Relaxed surfaces of Cu2CdSnTe2S2 (C2)

Miller indices refer to the conventional cell with roughly a = 13.0 Å, b = 5.9 Å, c = 5.9 Å, beta = 116.9°. A slab's termination, or an adsorbate's site, needn't be the most stable one. Unless it was free, the lattice is the bulk crystal's, which may come from another functional.

A (100) slab with O added as an adsorbate (2 Cd, 4 Cu, 1 O, 4 S, 2 Sn and 4 Te atoms), relaxed in r2SCAN+rVV10 with the first 11 atoms held:
17
Lattice="5.8649 0 0 0 5.888 0 0 0 25.9612" pbc="T T F"
Te 4.394 4.086 6.992
Cu 0.176 5.85 7.13
S 1.622 1.503 7.347
Sn 0.107 2.716 8.839
Cd 2.807 5.605 8.794
S 1.376 4.164 10.4
Te 4.375 1.261 10.547
Cu 2.835 2.996 11.711
Cu 5.767 5.296 11.75
Te 1.443 1.143 12.914
S 4.309 4.127 13.061
Sn 3.064 5.608 14.534
Cd 5.639 2.539 14.757
O 1.48 4.662 15.259
S 4.496 0.632 16.227
Cu 2.949 2.041 16.639
Te 1.214 3.674 16.981

A (100) slab with O added as an adsorbate (2 Cd, 4 Cu, 1 O, 4 S, 2 Sn and 4 Te atoms), relaxed in r2SCAN+rVV10 with the first 11 atoms held:
17
Lattice="5.8649 0 0 0 5.888 0 0 0 25.9612" pbc="T T F"
Te 4.394 4.086 6.992
Cu 0.176 5.85 7.13
S 1.622 1.503 7.347
Sn 0.107 2.716 8.839
Cd 2.807 5.605 8.794
S 1.376 4.164 10.4
Te 4.375 1.261 10.547
Cu 2.835 2.996 11.711
Cu 5.767 5.296 11.75
Te 1.443 1.143 12.914
S 4.309 4.127 13.061
Sn 3.035 5.578 14.611
Cd 5.773 2.755 14.7
S 4.898 0.585 15.91
Te 1.349 4.382 16.602
Cu 3.662 2.049 16.708
O 2.607 3.251 17.492

A (100) slab with O added as an adsorbate (2 Cd, 4 Cu, 1 O, 4 S, 2 Sn and 4 Te atoms), relaxed in r2SCAN+rVV10 with the first 11 atoms held:
17
Lattice="5.8649 0 0 0 5.888 0 0 0 25.9612" pbc="T T F"
Te 4.394 4.086 6.992
Cu 0.176 5.85 7.13
S 1.622 1.503 7.347
Sn 0.107 2.716 8.839
Cd 2.807 5.605 8.794
S 1.376 4.164 10.4
Te 4.375 1.261 10.547
Cu 2.835 2.996 11.711
Cu 5.767 5.296 11.75
Te 1.443 1.143 12.914
S 4.309 4.127 13.061
Cd 5.552 2.461 14.57
Sn 3.017 5.522 14.661
S 4.458 0.843 16.201
O 5.814 3.759 16.26
Cu 3.186 2.551 16.491
Te 1.636 4.401 16.86

A (100) slab (2 Cd, 4 Cu, 4 S, 2 Sn and 4 Te atoms), relaxed in r2SCAN+rVV10 with the first 11 atoms held:
16
Lattice="5.8649 0 0 0 5.888 0 0 0 25.9612" pbc="T T F"
Te 4.394 4.086 6.992
Cu 0.176 5.85 7.13
S 1.622 1.503 7.347
Sn 0.107 2.716 8.839
Cd 2.807 5.605 8.794
S 1.376 4.164 10.4
Te 4.375 1.261 10.547
Cu 2.835 2.996 11.711
Cu 5.767 5.296 11.75
Te 1.443 1.143 12.914
S 4.309 4.127 13.061
Sn 3.045 5.582 14.62
Cd 5.743 2.696 14.663
S 4.555 0.915 16.11
Cu 3.112 2.458 16.34
Te 1.461 4.219 16.466

A (100) slab (2 Cd, 4 Cu, 4 S, 2 Sn and 4 Te atoms), relaxed in HSE06+D4 with the first 11 atoms held:
16
Lattice="5.8649 0 0 0 5.888 0 0 0 25.9612" pbc="T T F"
Te 4.394 4.086 6.992
Cu 0.176 5.85 7.13
S 1.622 1.503 7.347
Sn 0.107 2.716 8.839
Cd 2.807 5.605 8.794
S 1.376 4.164 10.4
Te 4.375 1.261 10.547
Cu 2.835 2.996 11.711
Cu 5.767 5.296 11.75
Te 1.443 1.143 12.914
S 4.309 4.127 13.061
Cd 5.742 2.689 14.636
Sn 3.04 5.57 14.577
S 4.527 0.908 16.046
Cu 3.061 2.444 16.357
Te 1.44 4.251 16.408
